Relaxed structures: Fm-3m NaBr(100) on R-3m Cs2O(10-14)

2 cells of NaBr(100) on 1 of Cs2O(10-14), with [011] along [1-210]; the film is strained by −0.2% and −3.8% in the plane and +0.9% along its normal. The learned potential PET-MAD placed the film on the substrate, for up to three pairs of terminations. DFT then relaxed up to 6 Å on each side of the interface, with the rest of the substrate held and the rest of the film rigid, and the same atoms of each slab alone.

The interface (14 Br, 14 Cs, 14 Na and 7 O atoms), relaxed in r2SCAN+rVV10:
49
Lattice="4.1547 0 0 0 8.0178 0 0 0 53.76" pbc="T T F"
Cs 2.058 0.737 7.389
Cs 2.069 4.386 7.696
O 4.131 2.345 8.064
O 2.074 5.192 10.414
Cs 4.15 7.126 10.487
Cs 0.002 3.229 10.647
Cs 2.077 5.491 13.306
Cs 2.077 1.339 13.413
O 0 7.424 13.36
O 2.077 1.559 16.243
Cs 0 7.644 16.189
Cs 0 3.492 16.296
Cs 2.077 1.779 19.072
O 0 3.712 19.125
Cs 2.077 5.645 19.179
O 2.079 6.049 21.949
Cs 0.002 4.113 21.958
Cs 0.002 7.902 22.166
Cs 2.081 2.047 24.877
Cs 2.084 6.282 24.994
O 0.003 0.283 25.146
Na 4.154 0.383 27.494
Br 2.074 2.52 28.256
Br 2.074 6.481 28.453
Na 4.151 4.485 28.745
Br 4.151 0.486 31.406
Na 2.073 2.423 31.434
Br 4.15 4.477 31.51
Na 2.073 6.552 31.465
Na 4.15 0.48 34.431
Br 2.073 2.484 34.431
Na 4.15 4.489 34.431
Br 2.073 6.493 34.431
Br 4.15 0.48 37.404
Na 2.073 2.484 37.404
Br 4.15 4.489 37.404
Na 2.073 6.493 37.404
Na 4.15 0.48 40.377
Br 2.073 2.484 40.377
Na 4.15 4.489 40.377
Br 2.073 6.493 40.377
Br 4.152 0.477 43.329
Br 4.152 4.486 43.329
Na 2.08 2.485 43.369
Na 2.08 6.494 43.369
Na 4.153 0.476 46.247
Na 4.153 4.485 46.247
Br 2.075 2.479 46.389
Br 2.075 6.488 46.389

The slab of R-3m Cs2O(10-14) alone (14 Cs and 7 O atoms), relaxed in r2SCAN+rVV10:
21
Lattice="4.1547 0 0 0 8.0178 0 0 0 30.72" pbc="T T F"
Cs 2.058 0.737 6.517
Cs 2.069 4.386 6.824
O 4.131 2.345 7.192
O 2.074 5.192 9.541
Cs 4.15 7.126 9.614
Cs 0.002 3.229 9.775
Cs 2.077 5.491 12.434
Cs 2.077 1.339 12.541
O 0 7.424 12.487
Cs 0 7.644 15.317
O 2.077 1.559 15.37
Cs 0 3.492 15.423
Cs 2.077 1.779 18.2
O 0 3.712 18.253
Cs 2.077 5.645 18.306
Cs 0 7.859 20.958
Cs 0 3.981 21.113
O 2.077 5.92 21.205
O 4.154 0.718 23.595
Cs 2.084 6.706 23.91
Cs 2.073 2.34 24.177

The strained slab of Fm-3m NaBr(100) alone (14 Br and 14 Na atoms), relaxed in r2SCAN+rVV10:
28
Lattice="4.1547 0 0 0 8.0178 0 0 0 32" pbc="T T F"
Br 2.068 2.482 7.025
Br 2.069 6.488 7.021
Na 4.147 0.481 7.162
Na 4.147 4.488 7.165
Na 2.068 2.48 10.034
Na 2.07 6.49 10.01
Br 4.146 0.476 10.071
Br 4.143 4.487 10.07
Na 4.145 0.48 13.022
Br 2.068 2.484 13.022
Na 4.145 4.489 13.022
Br 2.068 6.493 13.022
Br 4.145 0.48 15.995
Na 2.068 2.484 15.995
Br 4.145 4.489 15.995
Na 2.068 6.493 15.995
Na 4.145 0.48 18.967
Br 2.068 2.484 18.967
Na 4.145 4.489 18.967
Br 2.068 6.493 18.967
Br 4.147 0.477 21.919
Br 4.147 4.486 21.919
Na 2.075 2.486 21.959
Na 2.075 6.495 21.959
Na 4.148 0.477 24.837
Na 4.148 4.486 24.837
Br 2.07 2.48 24.979
Br 2.07 6.489 24.979
